Relaxed point defects in Ga27As25N2 (P1)

Each is one defect in a periodic cell, named by the atoms that it adds and removes. Nearby atoms may have rearranged, and its site needn't be the most stable one. Unless it was free, the lattice is the bulk crystal's, which may come from another functional.

One N vacancy (As50Ga54N3, charge -3), loosely relaxed in r2SCAN:
107
Lattice="-3.4308 -11.3459 -0.0003 -13.6533 0.0002 0.0024 1.1922 5.8297 -15.1115" pbc="T T T"
Ga -6.771 1.959 -15.103
As -12.455 3.722 -13.891
As -14.743 -3.821 -13.82
As -7.917 -3.815 -13.807
As -13.612 -0.076 -13.836
As -6.79 -0.092 -13.803
As -5.636 3.716 -13.844
Ga -10.184 3.023 -13.37
Ga -3.355 3.021 -13.369
Ga -12.464 -4.519 -13.311
Ga -5.642 -4.519 -13.323
Ga -11.324 -0.754 -13.314
Ga -4.501 -0.754 -13.307
As -12.483 -6.616 -12.057
As -5.655 -6.611 -12.066
As -11.348 -2.801 -11.97
As -4.517 -2.808 -11.98
As -10.179 0.984 -12.035
As -3.361 0.985 -12.021
Ga -9.028 -3.489 -11.659
Ga -2.21 -3.496 -11.678
Ga -1.062 0.281 -11.683
Ga -6.741 4.048 -11.687
Ga 0.082 4.051 -11.738
Ga -7.878 0.268 -11.646
As -9.05 -5.568 -10.4
As -2.228 -5.581 -10.422
As -7.867 -1.795 -10.352
As -1.08 -1.777 -10.382
As -6.737 1.998 -10.371
As 0.081 2.015 -10.41
Ga -13.618 -6.291 -9.914
Ga -6.78 -6.309 -9.908
Ga -11.291 1.328 -9.879
Ga -12.479 -2.454 -9.796
Ga -5.589 -2.45 -9.774
Ga -4.446 1.308 -9.818
As -12.508 -4.596 -8.596
As -5.663 -4.608 -8.583
As -11.257 -0.713 -8.563
As -10.193 3.044 -8.523
As -3.42 3.077 -8.467
As -4.496 -0.7 -8.434
Ga -10.2 -5.282 -8.261
Ga -3.346 -5.264 -8.269
Ga -1.086 2.372 -8.288
Ga -8.942 -1.456 -8.197
Ga -2.141 -1.422 -8.212
Ga -7.863 2.335 -8.22
As -9.023 -3.586 -6.975
As -2.211 -3.557 -6.98
As -1.017 0.349 -6.981
As -10.191 -7.278 -6.915
As -3.384 -7.282 -6.916
As -7.917 0.305 -6.894
Ga -13.682 -4.518 -6.424
Ga -6.809 -4.518 -6.381
Ga -12.334 -0.07 -6.437
Ga -14.707 -7.979 -6.285
Ga -5.433 -0.105 -6.067
Ga -7.756 -8.007 -5.966
N -13.724 -6.31 -5.378
As -5.722 -2.513 -5.389
As -12.53 -2.442 -5.432
N -11.389 1.442 -5.375
N -6.8 -6.21 -5.295
Ga -2.834 0.844 -5.301
Ga -11.778 -6.826 -5.067
Ga -4.904 -6.821 -4.976
Ga -9.486 0.807 -5.035
Ga -10.28 -3.142 -4.926
Ga -3.444 -3.127 -4.898
Ga -9.102 -9.607 -4.129
As -4.653 -9.012 -3.894
As -11.57 -8.911 -3.828
As -10.264 -5.281 -3.803
As -3.411 -5.27 -3.775
As -9.17 -1.324 -3.766
As -2.303 -1.289 -3.824
Ga -15.889 -9.661 -3.672
Ga -14.678 -5.975 -3.63
Ga -7.826 -5.955 -3.581
Ga -13.698 -2.078 -3.354
Ga -6.839 -2.04 -3.307
As -8.005 -8.029 -2.285
As -14.815 -7.972 -2.216
As -13.66 -4.228 -2.191
As -12.521 -0.31 -2.172
As -5.716 -0.206 -2.205
As -6.864 -4.189 -2.137
Ga -5.711 -8.658 -1.728
Ga -11.362 -4.891 -1.671
Ga -4.553 -4.861 -1.66
Ga -3.474 -1.034 -1.719
Ga -12.55 -8.65 -1.646
Ga -10.27 -1.053 -1.639
As -5.739 -10.689 -0.362
As -4.615 -6.928 -0.364
As -10.256 -3.146 -0.382
As -3.436 -3.113 -0.402
As -12.538 -10.7 -0.328
As -11.397 -6.939 -0.342
Ga -9.062 -7.63 -0.092
Ga -2.308 -7.607 -0.063
Ga -14.799 -3.859 -0.051
Ga -6.781 -0.028 -0.029
Ga -0.001 0.002 -0.036

One N vacancy (As50Ga54N3, charge +1), loosely relaxed in r2SCAN:
107
Lattice="-3.4308 -11.3459 -0.0003 -13.6533 0.0002 0.0024 1.1922 5.8297 -15.1115" pbc="T T T"
Ga -5.652 5.805 -15.074
Ga 1.183 5.827 -15.104
As -6.79 -0.128 -13.864
As -12.466 3.711 -13.886
As -5.649 3.694 -13.856
As -14.754 -3.818 -13.805
As -7.93 -3.817 -13.816
As -13.617 -0.091 -13.836
Ga -10.195 3.025 -13.369
Ga -12.487 -4.514 -13.279
Ga -5.662 -4.489 -13.282
Ga -11.333 -0.764 -13.315
Ga -4.506 -0.753 -13.308
Ga -3.38 3.013 -13.336
As -12.492 -6.62 -12.055
As -5.652 -6.605 -12.08
As -10.185 0.98 -12.056
As -11.359 -2.795 -11.962
As -3.361 0.974 -12.008
As -4.525 -2.778 -11.949
Ga -9.044 -3.472 -11.672
Ga -2.224 -3.488 -11.67
Ga -7.892 0.255 -11.707
Ga -1.06 0.273 -11.682
Ga -6.755 4.049 -11.713
Ga 0.082 4.056 -11.737
As -9.052 -5.568 -10.431
As -2.227 -5.578 -10.427
As -7.884 -1.775 -10.367
As -1.087 -1.775 -10.368
As -6.746 1.99 -10.416
As 0.091 2.012 -10.417
Ga -6.77 -6.218 -9.963
Ga -13.618 -6.284 -9.922
Ga -11.274 1.331 -9.898
Ga -12.481 -2.449 -9.79
Ga -5.616 -2.403 -9.759
Ga -4.486 1.301 -9.848
As -12.51 -4.595 -8.594
As -5.64 -4.566 -8.597
As -11.277 -0.691 -8.562
As -3.342 3.095 -8.577
As -10.186 3.053 -8.527
As -4.497 -0.648 -8.386
Ga -3.331 -5.256 -8.288
Ga -10.187 -5.211 -8.315
Ga -7.867 2.315 -8.292
Ga -1.013 2.408 -8.287
Ga -8.975 -1.455 -8.238
Ga -2.17 -1.465 -8.218
As -10.252 -7.248 -6.951
As -2.194 -3.573 -6.969
As -9.044 -3.545 -6.979
As -0.998 0.329 -7.039
As -3.348 -7.271 -6.919
As -7.992 0.329 -6.93
Ga -7.843 -7.346 -6.589
Ga -13.657 -4.545 -6.418
Ga -6.802 -4.355 -6.448
Ga -12.288 -0.088 -6.408
Ga -14.668 -7.992 -6.283
Ga -5.666 -0.107 -6.163
N -13.693 -6.338 -5.365
N -6.827 -6.14 -5.392
As -12.548 -2.44 -5.428
N -11.373 1.437 -5.361
As -5.719 -2.451 -5.344
Ga -4.913 -6.771 -5.069
Ga -11.76 -6.827 -4.992
Ga -9.48 0.786 -5.007
Ga -3.463 -3.173 -4.94
Ga -10.298 -3.124 -4.927
Ga -2.057 0.562 -4.911
As -11.504 -8.964 -3.822
As -4.589 -8.874 -3.8
As -10.278 -5.261 -3.804
As -3.44 -5.281 -3.779
Ga -5.702 1.447 -3.837
As -2.315 -1.454 -3.669
As -9.183 -1.335 -3.749
Ga -15.814 -9.677 -3.638
Ga -14.682 -5.979 -3.64
Ga -7.878 -5.972 -3.648
Ga -13.616 -2.105 -3.31
Ga -6.894 -2.114 -3.275
As -8.009 -8.085 -2.396
As -14.786 -7.965 -2.221
As -6.891 -4.265 -2.161
As -13.683 -4.246 -2.179
As -12.535 -0.297 -2.139
As -5.745 -0.35 -2.104
Ga -5.748 -8.664 -1.662
Ga -11.379 -4.884 -1.662
Ga -4.575 -4.877 -1.657
Ga -12.525 -8.67 -1.633
Ga -10.282 -1.057 -1.619
Ga -3.489 -1.059 -1.574
As -11.408 -6.935 -0.359
As -4.614 -6.935 -0.36
As -3.454 -3.163 -0.358
As -10.272 -3.148 -0.381
As -12.574 -10.699 -0.308
As -5.749 -10.682 -0.317
Ga -9.099 -7.666 -0.146
Ga -15.955 -7.625 -0.054
Ga -14.807 -3.872 -0.03
Ga -7.988 -3.887 -0.009

One N vacancy (As50Ga54N3, charge -1), relaxed in r2SCAN:
107
Lattice="-3.4308 -11.3459 -0.0003 -13.6533 0.0002 0.0024 1.1922 5.8297 -15.1115" pbc="T T T"
Ga -1.123 -1.829 -15.104
Ga -12.459 5.784 -15.081
As -12.467 3.651 -13.9
As -5.634 3.72 -13.895
As -14.759 -3.857 -13.763
As -7.908 -3.793 -13.832
As -13.624 -0.092 -13.832
As -6.791 -0.07 -13.821
Ga -10.176 3.035 -13.36
Ga -3.359 3.017 -13.381
Ga -12.461 -4.509 -13.295
Ga -5.644 -4.507 -13.299
Ga -4.519 -0.762 -13.291
Ga -11.331 -0.728 -13.321
As -5.645 -6.62 -12.079
As -12.471 -6.61 -12.039
As -11.319 -2.772 -12.006
As -4.514 -2.806 -11.951
As -10.191 1.008 -12.013
As -3.368 0.985 -12.038
Ga -9.014 -3.462 -11.684
Ga -7.899 0.293 -11.672
Ga -1.067 0.272 -11.68
Ga -6.726 4.05 -11.724
Ga 0.084 4.017 -11.739
Ga -2.208 -3.517 -11.621
As -8.995 -5.561 -10.465
As -2.219 -5.617 -10.402
As -7.879 -1.762 -10.357
As -1.057 -1.78 -10.358
As -6.771 2.015 -10.377
As 0.087 1.987 -10.398
Ga -13.594 -6.275 -9.871
Ga -6.742 -6.282 -9.927
Ga -4.488 1.307 -9.881
Ga -5.626 -2.464 -9.768
Ga -12.415 -2.392 -9.846
Ga -11.26 1.398 -9.825
As -12.409 -4.526 -8.684
As -5.609 -4.616 -8.571
As -3.408 3.045 -8.55
As -11.266 -0.651 -8.526
As -4.42 -0.716 -8.517
As -10.254 3.123 -8.362
Ga -10.115 -5.229 -8.346
Ga -1.111 2.308 -8.313
Ga -3.282 -5.307 -8.225
Ga -2.086 -1.532 -8.157
Ga -8.941 -1.419 -8.197
Ga -7.916 2.406 -8.239
As -10.148 -7.235 -6.972
As -9.004 -3.543 -6.984
As -3.486 -7.359 -6.941
As -2.013 -3.682 -6.912
As -1.123 0.333 -6.917
As -7.932 0.385 -6.904
Ga -13.264 -4.49 -6.378
Ga -6.829 -4.532 -6.431
Ga -12.372 -0.079 -6.381
Ga -5.533 -0.061 -6.399
Ga -7.867 -7.967 -6.299
Ga -14.904 -8.046 -6.001
N -6.894 -6.326 -5.377
As -5.675 -2.453 -5.444
As -12.456 -2.352 -5.405
N -4.563 1.465 -5.366
N -11.434 1.335 -5.287
Ga -11.743 -6.421 -5.233
Ga -4.972 -6.85 -5.041
Ga -3.417 -3.188 -4.954
Ga -2.665 0.794 -5.002
Ga -9.477 0.869 -4.984
Ga -10.202 -3.042 -4.903
As -11.55 -8.709 -3.935
Ga -14.882 -6.35 -3.876
As -4.658 -8.972 -3.811
As -3.521 -5.313 -3.799
As -10.176 -5.175 -3.788
As -2.354 -1.348 -3.775
Ga -9.099 -9.585 -3.691
As -9.103 -1.243 -3.735
Ga -15.896 -9.799 -3.566
Ga -7.83 -5.935 -3.638
Ga -13.708 -2.166 -3.36
Ga -6.804 -2.04 -3.357
As -13.775 -4.402 -2.36
As -7.971 -7.938 -2.239
As -6.848 -4.185 -2.192
As -5.71 -0.24 -2.178
As -14.875 -8.082 -2.13
As -12.562 -0.424 -2.112
Ga -12.543 -8.629 -1.694
Ga -11.432 -4.862 -1.725
Ga -4.571 -4.881 -1.653
Ga -3.462 -1.037 -1.652
Ga -5.71 -8.662 -1.648
Ga -10.262 -1.065 -1.62
As -11.432 -6.897 -0.371
As -10.286 -3.158 -0.391
As -3.435 -3.139 -0.407
As -12.557 -10.674 -0.345
As -5.727 -10.699 -0.325
As -4.613 -6.931 -0.328
Ga -9.121 -7.583 -0.071
Ga -14.791 -3.93 -0.137
Ga -10.253 -11.337 -0.011
Ga -7.984 -3.866 -0.046

One N vacancy (As50Ga54N3, charge -2, atomic moments summing to 0.6 μB), loosely relaxed in r2SCAN:
107
Lattice="-3.4308 -11.3459 -0.0003 -13.6533 0.0002 0.0024 1.1922 5.8297 -15.1115" pbc="T T T"
As -12.454 3.727 -13.895
As -14.75 -3.812 -13.805
As -7.929 -3.822 -13.815
As -13.607 -0.08 -13.841
As -6.785 -0.127 -13.839
As -5.643 3.699 -13.848
Ga -10.186 3.023 -13.372
Ga -3.357 3.024 -13.361
Ga -12.477 -4.521 -13.297
Ga -5.649 -4.502 -13.314
Ga -11.322 -0.761 -13.317
Ga -4.493 -0.751 -13.306
As -12.482 -6.622 -12.054
As -5.649 -6.6 -12.078
As -11.359 -2.8 -11.966
As -4.531 -2.789 -11.956
As -10.175 0.98 -12.046
As -3.354 0.984 -12.015
Ga -9.042 -3.491 -11.665
Ga -2.225 -3.482 -11.665
Ga -7.879 0.257 -11.678
Ga -1.052 0.278 -11.683
Ga -6.742 4.037 -11.691
Ga 0.088 4.063 -11.744
As -9.051 -5.574 -10.41
As -2.223 -5.573 -10.421
As -7.884 -1.791 -10.361
As -1.096 -1.768 -10.358
As -6.731 1.981 -10.384
As 0.096 2.021 -10.424
Ga -13.616 -6.29 -9.913
Ga -6.771 -6.273 -9.936
Ga -11.28 1.325 -9.89
Ga -12.492 -2.462 -9.789
Ga -4.438 1.322 -9.818
Ga -5.608 -2.426 -9.743
As -12.487 -4.611 -8.589
As -5.656 -4.595 -8.585
As -11.299 -0.705 -8.558
As -10.188 3.044 -8.526
As -3.376 3.104 -8.519
As -4.511 -0.662 -8.387
Ga -10.176 -5.314 -8.254
Ga -3.337 -5.249 -8.271
Ga -1.054 2.387 -8.305
Ga -9.001 -1.494 -8.23
Ga -2.152 -1.405 -8.179
Ga -7.86 2.334 -8.241
As -9.033 -3.597 -6.974
As -2.204 -3.547 -6.969
As -1.048 0.388 -6.954
As -10.142 -7.328 -6.903
As -3.364 -7.269 -6.922
As -8.023 0.295 -6.941
Ga -13.671 -4.525 -6.425
Ga -6.815 -4.525 -6.402
Ga -12.349 -0.061 -6.412
Ga -14.693 -7.978 -6.284
Ga -7.649 -8.006 -6.065
Ga -5.692 -0.176 -6.126
N -13.698 -6.319 -5.376
As -5.744 -2.54 -5.373
As -12.543 -2.434 -5.431
N -11.386 1.444 -5.366
N -6.774 -6.221 -5.323
Ga -2.716 1.047 -5.186
Ga -11.752 -6.847 -5.066
Ga -4.857 -6.764 -4.984
Ga -9.498 0.793 -5.018
Ga -10.293 -3.144 -4.927
Ga -3.437 -3.069 -4.903
Ga -5.681 1.501 -4.053
As -11.532 -8.949 -3.835
As -4.558 -8.912 -3.832
As -10.265 -5.287 -3.81
As -3.386 -5.214 -3.777
As -9.176 -1.34 -3.757
As -2.343 -1.197 -3.825
Ga -15.84 -9.649 -3.646
Ga -14.658 -5.956 -3.635
Ga -7.837 -5.997 -3.625
Ga -13.723 -2.033 -3.366
Ga -6.864 -2.104 -3.286
As -8.004 -8.1 -2.368
As -14.779 -7.952 -2.219
As -13.67 -4.193 -2.199
As -12.526 -0.295 -2.163
As -5.741 -0.291 -2.157
As -6.875 -4.254 -2.142
Ga -5.705 -8.649 -1.71
Ga -11.372 -4.876 -1.681
Ga -4.548 -4.863 -1.661
Ga -3.473 -1.034 -1.685
Ga -12.522 -8.656 -1.648
Ga -10.28 -1.059 -1.632
As -5.741 -10.676 -0.351
As -11.395 -6.93 -0.355
As -4.603 -6.923 -0.36
As -10.256 -3.149 -0.382
As -3.436 -3.119 -0.392
As -12.56 -10.698 -0.322
Ga -9.073 -7.665 -0.142
Ga -15.947 -7.614 -0.063
Ga -3.433 -11.333 -0.024
Ga -14.798 -3.859 -0.048
Ga -7.97 -3.891 0.001
Ga -6.817 -0.036 0.001

One As vacancy (As49Ga54N4, charge -3), loosely relaxed in r2SCAN:
107
Lattice="-3.4308 -11.3459 -0.0003 -13.6533 0.0002 0.0024 1.1922 5.8297 -15.1115" pbc="T T T"
As -12.455 3.699 -13.883
As -5.642 3.699 -13.895
As -14.74 -3.831 -13.805
As -7.913 -3.807 -13.827
As -13.591 -0.093 -13.833
As -6.787 -0.069 -13.804
Ga -10.175 3.005 -13.364
Ga -3.371 3.003 -13.384
Ga -12.468 -4.551 -13.259
Ga -5.641 -4.52 -13.31
Ga -4.504 -0.753 -13.321
Ga -11.299 -0.74 -13.29
As -5.67 -6.626 -12.08
As -12.478 -6.644 -12.03
As -11.335 -2.797 -11.966
As -4.52 -2.798 -11.973
As -10.159 0.987 -12.004
As -3.359 0.973 -12.045
Ga -9.008 -3.451 -11.663
Ga -2.21 -3.497 -11.653
Ga -1.058 0.281 -11.685
Ga -6.727 3.953 -11.703
Ga 0.068 4.039 -11.728
Ga -7.81 0.398 -11.594
As -9.046 -5.569 -10.51
As -2.22 -5.599 -10.429
As -1.058 -1.771 -10.366
As -7.895 -1.719 -10.35
As 0.12 1.989 -10.412
As -6.844 2.1 -10.167
Ga -13.63 -6.38 -9.857
Ga -6.809 -6.305 -9.927
Ga -4.558 1.36 -9.93
Ga -12.443 -2.456 -9.771
Ga -5.644 -2.441 -9.782
Ga -11.211 1.432 -9.815
As -12.488 -4.62 -8.622
As -5.679 -4.611 -8.606
As -11.242 -0.668 -8.556
As -3.385 3.024 -8.552
As -4.47 -0.669 -8.541
Ga -10.183 -5.424 -8.362
As -9.943 3.004 -8.449
Ga -3.37 -5.294 -8.296
Ga -1.077 2.356 -8.319
Ga -2.157 -1.447 -8.215
Ga -8.873 -1.309 -8.132
As -9.057 -3.605 -7.063
Ga -10.353 -7.444 -6.969
As -2.222 -3.589 -6.999
As -7.884 0.69 -7.017
As -3.417 -7.31 -6.931
As -1.099 0.351 -6.941
Ga -13.683 -4.578 -6.46
Ga -14.71 -8.005 -6.408
Ga -6.879 -4.561 -6.438
Ga -12.343 -0.082 -6.424
Ga -5.625 -0.072 -6.391
Ga -8.007 -8.068 -6.297
As -12.553 -2.47 -5.463
As -5.748 -2.479 -5.469
N -13.801 -6.341 -5.377
N -6.89 -6.328 -5.385
N -11.37 1.412 -5.383
N -4.529 1.334 -5.337
Ga -11.883 -6.963 -5.16
Ga -4.982 -6.85 -5.062
Ga -9.425 0.772 -5.078
Ga -10.292 -3.197 -4.998
Ga -3.501 -3.16 -4.958
Ga -2.649 0.741 -5.02
As -4.642 -8.978 -3.853
As -10.32 -5.36 -3.904
As -11.501 -8.991 -3.764
As -3.488 -5.298 -3.821
As -9.198 -1.373 -3.809
As -2.347 -1.376 -3.773
Ga -15.844 -9.691 -3.692
Ga -9.047 -9.71 -3.673
Ga -14.743 -5.995 -3.667
Ga -7.902 -5.991 -3.693
Ga -13.681 -2.099 -3.375
Ga -6.881 -2.091 -3.386
As -7.981 -7.983 -2.255
As -14.799 -7.992 -2.234
As -13.698 -4.251 -2.224
As -6.897 -4.238 -2.223
As -12.538 -0.321 -2.176
As -5.729 -0.334 -2.164
Ga -5.704 -8.663 -1.687
Ga -11.377 -4.918 -1.738
Ga -4.588 -4.882 -1.695
Ga -10.274 -1.083 -1.663
Ga -3.467 -1.078 -1.653
Ga -12.527 -8.685 -1.619
As -5.736 -10.702 -0.355
As -4.593 -6.938 -0.367
As -10.275 -3.178 -0.411
As -3.436 -3.167 -0.402
As -12.578 -10.724 -0.307
As -11.407 -6.932 -0.347
Ga -15.932 -7.626 -0.059
Ga -9.087 -7.602 -0.06
Ga -14.786 -3.885 -0.054
Ga -7.97 -3.885 -0.053
Ga -13.645 -0.02 -0.013
Ga -6.825 -0.019 0.001

One As vacancy (As49Ga54N4, charge +1), loosely relaxed in r2SCAN:
107
Lattice="-3.4308 -11.3459 -0.0003 -13.6533 0.0002 0.0024 1.1922 5.8297 -15.1115" pbc="T T T"
Ga -7.912 -1.777 -15.107
As -12.469 3.714 -13.887
As -5.637 3.717 -13.92
As -14.746 -3.811 -13.815
As -7.928 -3.828 -13.773
As -13.605 -0.073 -13.824
As -6.768 -0.059 -13.795
Ga -10.193 3.03 -13.389
Ga -3.375 3.023 -13.371
Ga -12.472 -4.513 -13.324
Ga -5.648 -4.515 -13.276
Ga -11.328 -0.752 -13.305
Ga -4.493 -0.752 -13.289
As -12.483 -6.613 -12.085
As -5.67 -6.627 -12.057
As -10.17 0.991 -12.052
As -11.343 -2.804 -11.977
As -4.509 -2.797 -11.959
As -3.338 0.989 -12.03
Ga -6.73 4.049 -11.768
Ga -2.2 -3.481 -11.665
Ga -1.037 0.268 -11.657
Ga 0.072 4.042 -11.733
Ga -9.056 -3.506 -11.609
Ga -7.885 0.305 -11.632
As -9.097 -5.62 -10.374
As -2.25 -5.576 -10.44
As -7.873 -1.776 -10.358
As -1.022 -1.796 -10.355
As 0.129 2.002 -10.398
As -6.749 2.065 -10.364
Ga -13.652 -6.274 -9.945
Ga -6.809 -6.246 -9.934
Ga -11.22 1.33 -9.875
Ga -4.487 1.31 -9.9
Ga -12.408 -2.496 -9.771
Ga -5.615 -2.451 -9.777
As -12.482 -4.668 -8.572
As -5.655 -4.608 -8.588
As -3.362 3.052 -8.571
As -11.253 -0.696 -8.522
As -4.433 -0.684 -8.523
As -10.167 3.093 -8.514
Ga -3.341 -5.267 -8.293
Ga -1.018 2.353 -8.285
Ga -10.299 -5.75 -8.191
Ga -8.927 -1.454 -8.2
Ga -2.108 -1.452 -8.218
Ga -7.728 2.823 -8.199
As -9.1 -3.766 -7.027
As -2.223 -3.566 -6.982
As -7.878 0.557 -6.984
As -3.374 -7.284 -6.925
As -1.089 0.354 -6.931
Ga -6.864 -4.564 -6.443
Ga -13.696 -4.524 -6.443
Ga -12.35 -0.068 -6.399
Ga -5.539 -0.031 -6.406
Ga -14.713 -7.989 -6.301
Ga -7.435 -8.115 -6.225
As -5.768 -2.425 -5.47
N -6.84 -6.379 -5.356
As -12.562 -2.442 -5.448
N -11.366 1.444 -5.369
N -13.779 -6.306 -5.346
N -4.479 1.459 -5.343
Ga -9.457 0.802 -5.072
Ga -4.869 -6.838 -5.003
Ga -10.303 -3.14 -5.001
Ga -3.515 -3.111 -4.969
Ga -2.568 0.753 -4.977
Ga -11.954 -6.767 -4.787
As -11.441 -8.948 -3.879
As -10.262 -5.281 -3.86
As -4.615 -8.954 -3.798
As -3.497 -5.226 -3.793
As -2.367 -1.355 -3.753
As -9.182 -1.328 -3.834
Ga -15.832 -9.679 -3.651
Ga -8.977 -9.645 -3.634
Ga -7.846 -6.002 -3.634
Ga -14.782 -5.936 -3.616
Ga -13.688 -2.061 -3.365
Ga -6.876 -2.055 -3.379
As -14.803 -7.954 -2.235
As -7.954 -7.958 -2.189
As -13.711 -4.207 -2.207
As -6.897 -4.206 -2.219
As -12.544 -0.304 -2.163
As -5.723 -0.293 -2.182
Ga -12.522 -8.624 -1.67
Ga -11.411 -4.883 -1.692
Ga -4.598 -4.857 -1.656
Ga -10.284 -1.058 -1.686
Ga -5.682 -8.655 -1.627
Ga -3.473 -1.044 -1.626
As -12.565 -10.688 -0.378
As -11.405 -6.917 -0.353
As -10.273 -3.144 -0.425
As -3.452 -3.137 -0.389
As -5.744 -10.694 -0.317
As -4.59 -6.908 -0.342
Ga -10.255 -11.332 -0.016
Ga -15.933 -7.605 -0.045
Ga -14.808 -3.862 -0.038
Ga -7.987 -3.872 -0.047
Ga -0.001 -0.002 -0.002

One As vacancy (As49Ga54N4, charge -1), relaxed in r2SCAN:
107
Lattice="-3.4308 -11.3459 -0.0003 -13.6533 0.0002 0.0024 1.1922 5.8297 -15.1115" pbc="T T T"
Ga -9.056 -5.459 -15.061
Ga -2.266 -5.506 -15.087
As -13.591 -0.115 -13.855
As -12.466 3.713 -13.868
As -5.636 3.729 -13.869
As -14.733 -3.787 -13.831
As -6.803 -0.084 -13.823
As -8.147 -3.734 -13.591
Ga -12.316 -4.026 -13.381
Ga -11.461 -1.282 -13.378
Ga -3.364 3.017 -13.361
Ga -4.521 -0.751 -13.309
Ga -10.188 3.019 -13.337
Ga -5.792 -4.451 -13.228
As -5.677 -6.599 -12.06
As -12.469 -6.416 -12.144
As -10.289 0.797 -12.121
As -4.499 -2.791 -11.955
As -3.325 0.96 -12.043
Ga -2.157 -3.466 -11.664
Ga -1.016 0.214 -11.688
Ga -7.956 0.269 -11.68
Ga -6.796 4.083 -11.728
Ga 0.071 4.058 -11.714
Ga -9.631 -3.304 -11.303
As -9.098 -5.56 -10.405
As -2.195 -5.575 -10.431
As -14.418 -1.869 -10.42
As -6.76 2.002 -10.435
As 0.102 1.986 -10.422
As -7.916 -1.77 -10.344
Ga -13.557 -6.272 -9.957
Ga -6.808 -6.25 -9.927
Ga -11.972 -2.61 -9.913
Ga -11.25 1.285 -9.922
Ga -4.463 1.315 -9.907
Ga -5.632 -2.459 -9.79
As -12.458 -4.637 -8.555
As -5.651 -4.607 -8.578
As -4.362 -0.717 -8.564
As -10.188 3.048 -8.569
As -11.229 -0.689 -8.506
As -3.383 3.059 -8.548
Ga -3.322 -5.27 -8.292
Ga -1.967 -1.49 -8.286
Ga -7.866 2.356 -8.295
Ga -1.045 2.365 -8.308
Ga -10.161 -5.332 -8.24
Ga -8.899 -1.406 -8.169
As -9.033 -3.573 -6.978
As -2.187 -3.569 -6.982
As -10.188 -7.328 -6.888
As -3.373 -7.292 -6.926
As -7.871 0.377 -6.905
As -1.082 0.361 -6.948
Ga -13.66 -4.552 -6.418
Ga -6.85 -4.543 -6.419
Ga -12.339 -0.061 -6.398
Ga -5.471 -0.076 -6.416
Ga -14.679 -7.993 -6.302
Ga -7.85 -7.998 -6.285
N -13.702 -6.355 -5.369
N -6.872 -6.341 -5.363
As -12.551 -2.44 -5.448
As -5.724 -2.433 -5.431
N -11.352 1.45 -5.362
N -4.511 1.432 -5.36
Ga -11.762 -6.844 -5.028
Ga -4.93 -6.834 -5.029
Ga -9.456 0.792 -5.015
Ga -2.616 0.785 -5.018
Ga -10.301 -3.132 -4.94
Ga -3.469 -3.118 -4.942
As -11.449 -8.962 -3.851
As -4.634 -8.953 -3.822
As -10.291 -5.269 -3.807
As -3.455 -5.26 -3.813
As -9.2 -1.322 -3.753
Ga -15.842 -9.657 -3.654
Ga -9.009 -9.684 -3.656
As -2.354 -1.322 -3.75
Ga -14.699 -5.985 -3.647
Ga -7.877 -5.976 -3.641
Ga -13.689 -2.054 -3.37
Ga -6.873 -2.031 -3.346
As -14.786 -7.968 -2.225
As -7.987 -7.974 -2.219
As -13.704 -4.206 -2.221
As -6.887 -4.195 -2.211
As -12.576 -0.286 -2.148
As -5.712 -0.287 -2.124
Ga -12.484 -8.655 -1.699
Ga -5.719 -8.661 -1.656
Ga -11.404 -4.852 -1.673
Ga -4.579 -4.85 -1.683
Ga -10.322 -1.043 -1.619
Ga -3.454 -1.042 -1.61
As -12.555 -10.677 -0.371
As -11.418 -6.921 -0.389
As -4.633 -6.905 -0.375
As -10.273 -3.136 -0.374
As -3.428 -3.148 -0.382
As -5.799 -10.658 -0.268
Ga -2.337 -7.589 -0.072
Ga -9.138 -7.656 -0.015
Ga -14.775 -3.883 -0.04
Ga -7.97 -3.861 -0.029
